Relaxed structures: Pd(111) on YF3(010) (β-YF3 structure)

The metal film is strained to fit the substrate, and the learned potential PET-MAD placed it. DFT then relaxed the substrate's upper half and the film's two nearest planes, with the rest of the film rigid.

The substrate's slab alone (96 F and 32 Y atoms), relaxed in r2SCAN+rVV10:
128
Lattice="4.3468 6.3644 0 -13.0405 6.3644 0 0 0 32.833" pbc="T T F"
F -0.607 1.011 5.5
F -5.917 4.194 5.5
F -1.57 4.194 5.5
F 2.777 4.194 5.5
F -9.301 7.376 5.5
F -4.954 7.376 5.5
F -0.607 7.376 5.5
F -5.917 10.558 5.5
F -3.895 3.318 6.714
F 0.452 3.318 6.714
F -11.323 6.5 6.714
F -6.976 6.5 6.714
F -2.629 6.5 6.714
F 1.718 6.5 6.714
F -8.242 9.683 6.714
F -3.895 9.683 6.714
Y -1.827 2.38 6.757
Y -9.043 5.563 6.757
Y -4.697 5.563 6.757
Y -0.35 5.563 6.757
Y -10.521 8.745 6.757
Y -6.174 8.745 6.757
Y -1.827 8.745 6.757
Y -9.043 11.927 6.757
F -0.559 1.054 8.074
F -5.964 4.236 8.074
F -1.617 4.236 8.074
F 2.73 4.236 8.074
F -9.253 7.418 8.074
F -4.906 7.418 8.074
F -0.559 7.418 8.074
F -5.964 10.6 8.074
F -2.703 2.139 8.891
F -8.167 5.321 8.892
F -3.82 5.321 8.892
F 0.527 5.321 8.892
F -11.397 8.503 8.891
F -7.05 8.503 8.891
F -2.703 8.503 8.891
F -8.167 11.685 8.892
Y 0.281 0.831 10.19
F -4.725 3.042 10.198
F -0.378 3.042 10.198
Y -6.803 4.013 10.191
Y -2.457 4.013 10.191
Y 1.89 4.013 10.191
F -10.491 6.225 10.197
F -6.144 6.225 10.197
F -1.797 6.225 10.197
F 2.55 6.225 10.197
Y -8.412 7.196 10.19
Y -4.065 7.195 10.19
Y 0.281 7.195 10.19
F -9.072 9.407 10.198
F -4.725 9.407 10.198
Y -6.803 10.378 10.191
F -2.687 2.126 11.468
F -8.18 5.308 11.468
F -3.833 5.308 11.468
F 0.514 5.308 11.468
F -11.381 8.49 11.468
F -7.034 8.49 11.468
F -2.687 8.49 11.468
F -8.18 11.672 11.468
F -0.514 1.056 12.332
F -6.007 4.238 12.332
F -1.66 4.239 12.332
F 2.687 4.239 12.332
F -9.207 7.421 12.332
F -4.861 7.421 12.332
F -0.514 7.421 12.332
F -6.007 10.603 12.332
Y -1.892 2.349 13.607
F -3.971 3.32 13.6
F 0.376 3.32 13.6
Y -8.977 5.531 13.607
Y -4.63 5.531 13.607
Y -0.283 5.531 13.607
F -11.245 6.502 13.6
F -6.898 6.502 13.6
F -2.551 6.502 13.6
F 1.796 6.502 13.6
Y -10.586 8.713 13.607
Y -6.239 8.713 13.607
Y -1.892 8.713 13.607
F -8.317 9.684 13.6
F -3.971 9.684 13.6
Y -8.977 11.895 13.607
F -0.529 1.04 14.906
F -5.994 4.222 14.906
F -1.647 4.222 14.906
F 2.7 4.222 14.906
F -9.223 7.404 14.906
F -4.876 7.404 14.906
F -0.529 7.404 14.906
F -5.994 10.586 14.906
F -2.733 2.123 15.72
F -8.138 5.306 15.72
F -3.791 5.306 15.72
F 0.556 5.306 15.72
F -11.426 8.488 15.72
F -7.08 8.488 15.72
F -2.733 8.488 15.72
F -8.138 11.67 15.72
Y 0.347 0.795 17.037
Y -6.871 3.978 17.036
Y -2.524 3.978 17.036
Y 1.823 3.978 17.036
Y -8.347 7.16 17.037
Y -4 7.16 17.037
Y 0.347 7.16 17.037
Y -6.871 10.342 17.036
F -4.803 3.04 17.08
F -0.456 3.04 17.08
F -10.415 6.222 17.08
F -6.068 6.222 17.08
F -1.721 6.222 17.08
F 2.625 6.222 17.08
F -9.149 9.405 17.08
F -4.803 9.405 17.08
F -2.781 2.165 18.293
F -8.09 5.347 18.293
F -3.743 5.347 18.293
F 0.604 5.347 18.293
F -11.474 8.529 18.293
F -7.128 8.529 18.293
F -2.781 8.529 18.293
F -8.09 11.711 18.293

The strained film alone (64 Pd atoms), relaxed in r2SCAN+rVV10:
64
Lattice="4.3468 6.3644 0 -13.0405 6.3644 0 0 0 32.833" pbc="T T F"
Pd -0.472 0.533 20.686
Pd -2.374 2.522 20.686
Pd 0.343 3.318 20.686
Pd -6.992 3.715 20.686
Pd -4.276 4.511 20.686
Pd -1.559 5.307 20.686
Pd -8.894 5.704 20.686
Pd 1.158 6.102 20.686
Pd -6.177 6.5 20.686
Pd -3.461 7.295 20.686
Pd -10.796 7.693 20.686
Pd -0.744 8.091 20.686
Pd -8.079 8.489 20.686
Pd -5.362 9.284 20.686
Pd -9.981 10.478 20.686
Pd -7.264 11.273 20.686
Pd 0.618 1.703 22.885
Pd -4.001 2.896 22.885
Pd -1.284 3.692 22.885
Pd 1.433 4.488 22.885
Pd -5.902 4.885 22.885
Pd -3.186 5.681 22.885
Pd -10.521 6.079 22.885
Pd -0.469 6.476 22.885
Pd -7.804 6.874 22.885
Pd 2.248 7.272 22.885
Pd -5.087 7.67 22.885
Pd -2.371 8.465 22.885
Pd -9.706 8.863 22.885
Pd -6.989 9.659 22.885
Pd -4.272 10.454 22.885
Pd -8.891 11.648 22.885
Pd -0.992 2.083 25.051
Pd 1.724 2.879 25.051
Pd -5.611 3.277 25.051
Pd -2.894 4.072 25.051
Pd -0.177 4.868 25.051
Pd -7.513 5.266 25.051
Pd 2.539 5.663 25.051
Pd -4.796 6.061 25.051
Pd -12.131 6.459 25.051
Pd -2.079 6.857 25.051
Pd -9.414 7.255 25.051
Pd 0.638 7.652 25.051
Pd -6.698 8.05 25.051
Pd -3.981 8.846 25.051
Pd -8.599 10.039 25.051
Pd -5.883 10.835 25.051
Pd -0.63 0.492 27.298
Pd -2.532 2.481 27.298
Pd 0.185 3.277 27.298
Pd -7.15 3.675 27.298
Pd -4.434 4.47 27.298
Pd -1.717 5.266 27.298
Pd -9.052 5.663 27.298
Pd 1 6.061 27.298
Pd -6.335 6.459 27.298
Pd -3.619 7.254 27.298
Pd -10.954 7.652 27.298
Pd -0.902 8.05 27.298
Pd -8.237 8.448 27.298
Pd -5.52 9.243 27.298
Pd -10.139 10.437 27.298
Pd -7.422 11.232 27.298
